Relaxed structures from a DFT study of Au on Si's site at the Lomer edge dislocation in Si (Fd-3m)

They can include metastable forms and reference structures, such as a clean host or a free molecule. Learned potentials proposed many of the starting structures, and made any amorphous part.

The defect in the dipole's cell (AuSi559, charge -1), relaxed in r2SCAN:
560
Lattice="19.118 -19.3038 -1.9265 19.1181 19.3038 1.9234 0 0 15.3992" pbc="T T T"
Si 19.199 -17.256 -0.001
Si 21.217 -15.875 -0.001
Si 17.39 -15.848 -0.001
Si 19.648 -11.765 0.012
Si 23.482 -11.773 0.019
Si 15.926 -11.667 -0.003
Si 12.152 -11.544 -0.005
Si 21.581 -10.391 0.005
Si 25.437 -10.377 -0.002
Si 10.214 -10.287 -0.002
Si 14.083 -10.28 -0.005
Si 17.834 -10.306 0.006
Si 8.282 -6.474 -0.001
Si 12.128 -6.467 0
Si 15.851 -6.29 0.006
Si 23.343 -6.182 -0.016
Si 27.323 -6.039 -0.006
Si 31.261 -6.035 -0.004
Si 10.202 -5.24 -0.002
Si 6.495 -5.028 -0.001
Si 13.911 -5.02 -0.001
Si 17.564 -4.751 0.049
Si 21.335 -4.826 0.001
Si 25.248 -4.756 -0.009
Si 33.328 -4.742 -0.003
Si 29.293 -4.577 -0.005
Si 9.005 -1.249 -0.001
Si 11.386 -1.244 0
Si 5.413 -0.771 0
Si 14.968 -0.753 -0.002
Si 1.54 -0.715 0
Si 18.843 -0.706 -0.001
Si 22.713 -0.671 -0.005
Si 35.901 -0.67 -0.003
Si 26.658 -0.544 -0.004
Si 31.957 -0.546 -0.003
Si 19.424 -6.176 0.059
Si 18.848 -18.599 1.924
Si 17.582 -14.496 1.928
Si 21.399 -14.511 1.929
Si 23.409 -13.164 1.936
Si 19.535 -13.125 1.932
Si 15.842 -12.988 1.922
Si 10.206 -9.009 1.925
Si 14.065 -9.003 1.925
Si 17.802 -8.971 1.935
Si 21.528 -8.951 1.906
Si 25.433 -8.935 1.919
Si 29.301 -8.925 1.921
Si 8.271 -7.748 1.924
Si 12.138 -7.745 1.924
Si 15.908 -7.616 1.923
Si 23.449 -7.572 1.917
Si 27.36 -7.485 1.92
Si 10.199 -3.994 1.924
Si 6.586 -3.727 1.924
Si 13.814 -3.713 1.924
Si 21.204 -3.44 1.918
Si 25.144 -3.348 1.916
Si 33.456 -3.343 1.922
Si 29.3 -3.113 1.92
Si 8.507 -2.483 1.923
Si 11.885 -2.478 1.925
Si 4.989 -2.104 1.925
Si 15.379 -2.057 1.944
Si 19.191 -2.045 1.928
Si 23.042 -2.019 1.923
Si 35.565 -2.024 1.922
Si 27.042 -1.899 1.919
Si 31.56 -1.897 1.921
Si 7.941 1.889 1.925
Si 12.442 1.901 1.924
Si 3.939 2.013 1.925
Si 16.447 2.027 1.924
Si 20.308 2.059 1.922
Si 24.105 2.102 1.92
Si 34.521 2.096 1.922
Si 27.628 2.482 1.921
Si 31.006 2.482 1.922
Si 10.191 3.113 1.924
Si 6.046 3.334 1.925
Si 14.34 3.346 1.924
Si 18.289 3.441 1.924
Si 22.118 3.465 1.923
Si 25.704 3.724 1.921
Si 32.93 3.726 1.921
Si 29.318 3.996 1.921
Si 8.25 7.484 1.924
Si 12.125 7.486 1.923
Si 16.035 7.573 1.923
Si 19.882 7.566 1.923
Si 23.621 7.627 1.922
Si 27.396 7.753 1.921
Si 10.186 8.927 1.923
Si 14.053 8.936 1.923
Si 17.955 8.958 1.924
Si 21.729 8.985 1.923
Si 25.468 9.011 1.922
Si 23.684 12.992 1.923
Si 16.105 13.137 1.924
Si 19.975 13.108 1.923
Si 18.109 14.495 1.923
Si 21.93 14.484 1.923
Si 19.62 -7.517 1.953
Si 17.349 -3.409 1.951
Si 19.63 -11.743 3.848
Si 23.462 -11.737 3.844
Si 12.136 -11.553 3.849
Si 25.44 -10.369 3.845
Si 10.202 -10.29 3.849
Si 14.059 -10.29 3.849
Si 21.547 -10.34 3.836
Si 8.28 -6.474 3.849
Si 12.125 -6.469 3.849
Si 15.834 -6.304 3.849
Si 23.383 -6.168 3.843
Si 27.338 -6.035 3.845
Si 31.267 -6.035 3.847
Si 10.201 -5.24 3.848
Si 6.494 -5.028 3.849
Si 13.906 -5.017 3.848
Si 21.384 -4.801 3.849
Si 25.275 -4.74 3.845
Si 33.331 -4.741 3.847
Si 29.302 -4.573 3.846
Si 9.003 -1.251 3.849
Si 11.385 -1.242 3.849
Si 5.413 -0.771 3.85
Si 1.539 -0.715 3.85
Si 18.846 -0.7 3.849
Si 22.717 -0.66 3.847
Si 35.901 -0.67 3.847
Si 26.66 -0.544 3.844
Si 31.957 -0.546 3.846
Si 20.654 0.72 3.85
Si 24.527 0.77 3.846
Si 34.094 0.763 3.847
Si 28.121 1.245 3.845
Si 30.504 1.247 3.846
Si 10.189 4.576 3.848
Si 14.214 4.745 3.849
Si 18.112 4.814 3.847
Si 21.932 4.823 3.847
Si 25.616 5.028 3.845
Si 33.029 5.03 3.845
Si 29.325 5.245 3.845
Si 8.228 6.035 3.849
Si 12.152 6.039 3.848
Si 16.108 6.171 3.848
Si 19.978 6.2 3.848
Si 23.687 6.314 3.847
Si 27.402 6.476 3.846
Si 31.248 6.481 3.844
Si 17.954 10.348 3.849
Si 21.726 10.321 3.848
Si 25.464 10.294 3.848
Si 14.052 10.372 3.848
Si 16.033 11.734 3.849
Si 19.879 11.74 3.848
Si 23.617 11.679 3.847
Si 12.122 11.821 3.848
Si 22.118 15.84 3.848
Si 18.289 15.865 3.848
Si 20.308 17.246 3.848
Si 19.198 -17.257 3.85
Si 17.388 -15.85 3.851
Si 21.217 -15.878 3.852
Si 15.901 -11.68 3.851
Si 17.787 -10.317 3.85
Si 19.525 -6.192 3.873
Si 17.577 -4.8 3.851
Si 14.952 -0.737 3.86
Si 7.548 0.539 3.85
Si 12.826 0.561 3.856
Si 3.605 0.66 3.85
Si 16.778 0.677 3.85
Si 6.177 4.721 3.859
Si 18.847 -18.601 5.774
Si 17.581 -14.49 5.773
Si 21.394 -14.502 5.773
Si 19.533 -13.109 5.773
Si 23.392 -13.136 5.772
Si 15.83 -12.995 5.775
Si 10.204 -9.009 5.774
Si 14.061 -9.006 5.774
Si 17.791 -8.982 5.775
Si 21.546 -8.96 5.771
Si 25.439 -8.935 5.772
Si 29.304 -8.925 5.772
Si 8.269 -7.748 5.774
Si 12.136 -7.744 5.774
Si 15.903 -7.617 5.775
Si 19.63 -7.554 5.773
Si 23.46 -7.568 5.771
Si 27.365 -7.483 5.772
Si 10.199 -3.995 5.774
Si 6.586 -3.728 5.774
Si 13.809 -3.716 5.774
Si 17.381 -3.449 5.773
Si 21.213 -3.428 5.771
Si 25.154 -3.34 5.771
Si 33.457 -3.343 5.772
Si 29.305 -3.111 5.772
Si 8.507 -2.485 5.773
Si 11.885 -2.477 5.774
Si 4.989 -2.106 5.774
Si 15.395 -2.081 5.773
Si 19.194 -2.045 5.772
Si 23.051 -2.012 5.772
Si 35.565 -2.024 5.772
Si 27.05 -1.893 5.772
Si 31.561 -1.895 5.772
Si 7.943 1.886 5.778
Si 12.43 1.911 5.774
Si 3.94 2.011 5.777
Si 16.448 2.032 5.773
Si 20.308 2.066 5.772
Si 24.107 2.105 5.771
Si 34.519 2.095 5.773
Si 27.627 2.481 5.771
Si 31.005 2.481 5.771
Si 10.187 3.118 5.775
Si 6.049 3.329 5.78
Si 14.337 3.348 5.774
Si 18.289 3.446 5.773
Si 22.12 3.468 5.773
Si 25.706 3.727 5.771
Si 32.928 3.725 5.77
Si 29.317 3.997 5.77
Si 8.249 7.484 5.773
Si 12.125 7.487 5.773
Si 16.034 7.573 5.774
Si 19.88 7.566 5.773
Si 23.617 7.625 5.773
Si 27.388 7.749 5.773
Si 10.186 8.928 5.773
Si 14.053 8.937 5.773
Si 17.954 8.958 5.774
Si 21.726 8.985 5.773
Si 25.462 9.011 5.773
Si 23.684 12.991 5.772
Si 16.107 13.137 5.774
Si 19.976 13.107 5.773
Si 18.11 14.495 5.773
Si 21.93 14.483 5.773
Si 19.198 -17.257 7.697
Si 21.217 -15.878 7.694
Si 17.388 -15.849 7.695
Si 15.902 -11.68 7.699
Si 19.63 -11.743 7.698
Si 23.462 -11.737 7.699
Si 12.136 -11.553 7.699
Si 25.44 -10.369 7.698
Si 10.203 -10.29 7.7
Si 14.06 -10.29 7.7
Si 17.788 -10.316 7.701
Si 21.548 -10.34 7.707
Si 8.28 -6.474 7.7
Si 12.125 -6.469 7.7
Si 15.834 -6.304 7.7
Si 19.525 -6.192 7.672
Si 23.384 -6.168 7.698
Si 27.339 -6.035 7.698
Si 31.267 -6.034 7.697
Si 10.201 -5.24 7.699
Si 6.494 -5.028 7.699
Si 13.906 -5.017 7.7
Si 17.578 -4.8 7.695
Si 21.385 -4.8 7.693
Si 25.275 -4.74 7.697
Si 33.331 -4.741 7.697
Si 29.302 -4.573 7.697
Si 9.006 -1.256 7.699
Si 11.387 -1.244 7.7
Si 5.414 -0.774 7.7
Si 1.539 -0.717 7.7
Si 14.953 -0.738 7.686
Si 18.846 -0.699 7.696
Si 22.719 -0.658 7.695
Si 35.899 -0.671 7.697
Si 26.661 -0.542 7.699
Si 31.956 -0.545 7.698
Si 7.552 0.532 7.699
Si 12.827 0.56 7.692
Si 3.606 0.656 7.7
Si 16.778 0.677 7.695
Si 20.655 0.721 7.695
Si 24.528 0.773 7.697
Si 34.091 0.762 7.697
Si 28.121 1.248 7.698
Si 30.505 1.25 7.698
Si 10.187 4.577 7.7
Si 6.166 4.737 7.698
Si 14.214 4.745 7.699
Si 18.111 4.814 7.699
Si 21.931 4.822 7.699
Si 25.613 5.026 7.699
Si 33.021 5.023 7.698
Si 29.318 5.241 7.697
Si 8.226 6.038 7.699
Si 12.151 6.039 7.699
Si 16.107 6.171 7.699
Si 19.977 6.199 7.699
Si 23.685 6.313 7.698
Si 27.397 6.474 7.698
Si 31.24 6.474 7.697
Si 17.954 10.348 7.699
Si 21.726 10.32 7.698
Si 25.463 10.294 7.698
Si 14.052 10.372 7.699
Si 16.034 11.734 7.699
Si 19.879 11.74 7.698
Si 23.617 11.679 7.698
Si 12.124 11.821 7.699
Si 22.118 15.839 7.698
Si 18.289 15.865 7.698
Si 20.308 17.245 7.698
Si 18.848 -18.599 9.623
Si 17.582 -14.495 9.619
Si 21.4 -14.51 9.617
Si 23.41 -13.165 9.607
Si 19.535 -13.124 9.614
Si 15.843 -12.985 9.629
Si 10.206 -9.009 9.625
Si 14.066 -9.002 9.623
Si 17.805 -8.969 9.617
Si 21.53 -8.951 9.636
Si 25.434 -8.935 9.624
Si 29.302 -8.925 9.623
Si 8.271 -7.748 9.625
Si 12.138 -7.744 9.625
Si 15.909 -7.616 9.626
Si 23.45 -7.572 9.625
Si 19.623 -7.515 9.593
Si 27.361 -7.484 9.623
Si 10.2 -3.996 9.626
Si 6.586 -3.728 9.625
Si 13.815 -3.714 9.625
Si 17.351 -3.41 9.596
Si 21.207 -3.435 9.622
Si 25.145 -3.347 9.626
Si 33.456 -3.343 9.623
Si 29.301 -3.113 9.624
Si 8.508 -2.485 9.625
Si 11.887 -2.479 9.625
Si 4.989 -2.106 9.625
Si 15.38 -2.058 9.603
Si 19.192 -2.044 9.616
Si 23.045 -2.016 9.618
Si 35.565 -2.024 9.622
Si 27.044 -1.898 9.625
Si 31.559 -1.896 9.623
Si 7.944 1.885 9.619
Si 12.443 1.901 9.623
Si 3.94 2.011 9.621
Si 16.447 2.027 9.623
Si 20.308 2.059 9.623
Si 24.104 2.102 9.625
Si 34.519 2.096 9.621
Si 27.627 2.483 9.625
Si 31.005 2.482 9.625
Si 10.192 3.112 9.623
Si 6.05 3.328 9.616
Si 14.34 3.347 9.623
Si 18.289 3.442 9.623
Si 22.118 3.465 9.623
Si 25.703 3.724 9.625
Si 32.929 3.726 9.626
Si 29.317 3.998 9.625
Si 8.249 7.485 9.624
Si 12.125 7.487 9.624
Si 16.034 7.573 9.624
Si 19.88 7.566 9.624
Si 23.618 7.626 9.623
Si 27.388 7.75 9.623
Si 10.187 8.929 9.624
Si 14.053 8.936 9.624
Si 17.954 8.958 9.624
Si 21.726 8.985 9.623
Si 25.463 9.011 9.623
Si 23.684 12.991 9.623
Si 16.107 13.137 9.624
Si 19.976 13.107 9.623
Si 18.11 14.495 9.624
Si 21.93 14.483 9.623
Si 19.199 -17.256 11.547
Si 21.217 -15.875 11.546
Si 17.39 -15.848 11.547
Si 19.649 -11.764 11.535
Si 23.483 -11.774 11.524
Si 21.584 -10.393 11.535
Si 25.438 -10.378 11.545
Si 17.838 -10.3 11.549
Si 12.13 -6.468 11.549
Si 15.854 -6.29 11.544
Si 19.435 -6.172 11.485
Si 27.324 -6.038 11.549
Si 31.262 -6.035 11.548
Si 13.913 -5.021 11.55
Si 17.569 -4.753 11.498
Si 21.34 -4.819 11.536
Si 33.328 -4.742 11.548
Si 29.293 -4.576 11.548
Si 9.005 -1.249 11.548
Si 11.386 -1.244 11.549
Si 5.413 -0.771 11.549
Si 14.968 -0.753 11.548
Si 1.539 -0.715 11.549
Si 18.843 -0.706 11.546
Si 22.713 -0.671 11.549
Si 35.9 -0.67 11.547
Si 26.657 -0.544 11.548
Si 31.957 -0.546 11.548
Si 7.548 0.539 11.547
Si 12.837 0.552 11.549
Si 3.605 0.661 11.548
Si 16.781 0.674 11.547
Si 20.652 0.714 11.547
Si 24.521 0.764 11.549
Si 34.093 0.763 11.547
Si 28.12 1.244 11.548
Si 30.504 1.247 11.549
Si 10.191 4.574 11.548
Si 6.178 4.72 11.538
Si 14.215 4.744 11.549
Si 18.112 4.812 11.548
Si 21.931 4.821 11.549
Si 25.616 5.028 11.549
Si 8.229 6.034 11.547
Si 12.153 6.038 11.549
Si 16.108 6.17 11.549
Si 19.978 6.198 11.548
Si 23.686 6.313 11.548
Si 27.401 6.476 11.549
Si 17.954 10.348 11.549
Si 21.726 10.321 11.548
Si 25.464 10.295 11.548
Si 14.052 10.372 11.549
Si 16.034 11.734 11.549
Si 19.879 11.74 11.548
Si 23.617 11.679 11.548
Si 12.122 11.821 11.549
Si 22.119 15.839 11.549
Si 18.289 15.865 11.549
Si 20.308 17.244 11.548
Si 15.93 -11.664 11.554
Si 12.153 -11.544 11.553
Si 10.214 -10.287 11.551
Si 14.084 -10.279 11.554
Si 8.282 -6.474 11.55
Si 23.345 -6.181 11.557
Si 10.204 -5.242 11.551
Si 6.496 -5.028 11.55
Si 25.249 -4.755 11.551
Si 33.03 5.031 11.551
Si 29.325 5.246 11.55
Si 31.248 6.481 11.551
Si 18.848 -18.598 13.473
Si 17.586 -14.493 13.473
Si 21.398 -14.507 13.472
Si 19.536 -13.115 13.473
Si 23.399 -13.147 13.472
Si 15.847 -12.983 13.474
Si 21.474 -9.085 13.468
Si 10.234 -9.004 13.474
Si 14.134 -8.986 13.474
Si 17.897 -8.981 13.482
Si 25.401 -8.941 13.471
Si 29.292 -8.926 13.471
Si 8.288 -7.749 13.474
Si 12.181 -7.742 13.474
Si 16.012 -7.591 13.475
Si 23.372 -7.609 13.47
Au 19.719 -7.458 13.471
Si 27.342 -7.491 13.471
Si 10.199 -3.993 13.474
Si 6.586 -3.726 13.474
Si 13.812 -3.718 13.474
Si 17.381 -3.458 13.472
Si 21.184 -3.457 13.47
Si 25.139 -3.348 13.471
Si 33.455 -3.343 13.472
Si 29.298 -3.113 13.472
Si 8.508 -2.482 13.473
Si 11.887 -2.477 13.474
Si 4.989 -2.104 13.474
Si 15.402 -2.088 13.473
Si 19.186 -2.049 13.472
Si 23.027 -2.035 13.472
Si 35.565 -2.024 13.472
Si 27.038 -1.9 13.472
Si 31.558 -1.897 13.472
Si 7.941 1.889 13.473
Si 12.442 1.901 13.473
Si 3.939 2.013 13.473
Si 16.448 2.027 13.473
Si 20.307 2.058 13.472
Si 24.104 2.102 13.472
Si 34.521 2.096 13.471
Si 27.627 2.482 13.472
Si 31.006 2.482 13.473
Si 10.191 3.113 13.473
Si 6.046 3.334 13.472
Si 14.341 3.346 13.473
Si 18.29 3.441 13.473
Si 22.117 3.464 13.473
Si 25.703 3.724 13.473
Si 32.93 3.726 13.474
Si 29.317 3.996 13.473
Si 8.251 7.483 13.472
Si 12.126 7.486 13.474
Si 16.035 7.573 13.474
Si 19.882 7.566 13.473
Si 23.621 7.626 13.473
Si 27.396 7.753 13.474
Si 10.187 8.927 13.473
Si 14.053 8.936 13.473
Si 17.955 8.957 13.474
Si 21.728 8.985 13.473
Si 25.468 9.011 13.473
Si 23.685 12.991 13.473
Si 16.105 13.137 13.474
Si 19.975 13.108 13.473
Si 18.109 14.495 13.474
Si 21.93 14.483 13.474
Si 7.548 0.539 15.399
Si 12.837 0.552 15.397
Si 3.605 0.661 15.399
Si 16.781 0.674 15.398
Si 20.652 0.714 15.397
Si 24.521 0.764 15.395
Si 34.094 0.763 15.396
Si 28.121 1.244 15.396
Si 30.504 1.247 15.397
Si 10.189 4.575 15.398
Si 6.169 4.73 15.398
Si 14.215 4.744 15.398
Si 18.112 4.812 15.398
Si 21.932 4.821 15.397
Si 25.616 5.027 15.396
Si 33.033 5.032 15.397
Si 29.325 5.245 15.397
Si 8.227 6.035 15.398
Si 12.152 6.038 15.398
Si 16.108 6.17 15.398
Si 19.978 6.198 15.398
Si 23.686 6.313 15.397
Si 27.402 6.475 15.397
Si 31.248 6.479 15.397
Si 17.955 10.349 15.398
Si 21.731 10.321 15.397
Si 25.476 10.296 15.397
Si 14.049 10.371 15.398
Si 16.033 11.734 15.398
Si 19.882 11.74 15.398
Si 23.625 11.678 15.397
Si 12.116 11.82 15.398
Si 22.118 15.84 15.398
Si 18.289 15.866 15.398
Si 20.308 17.246 15.398
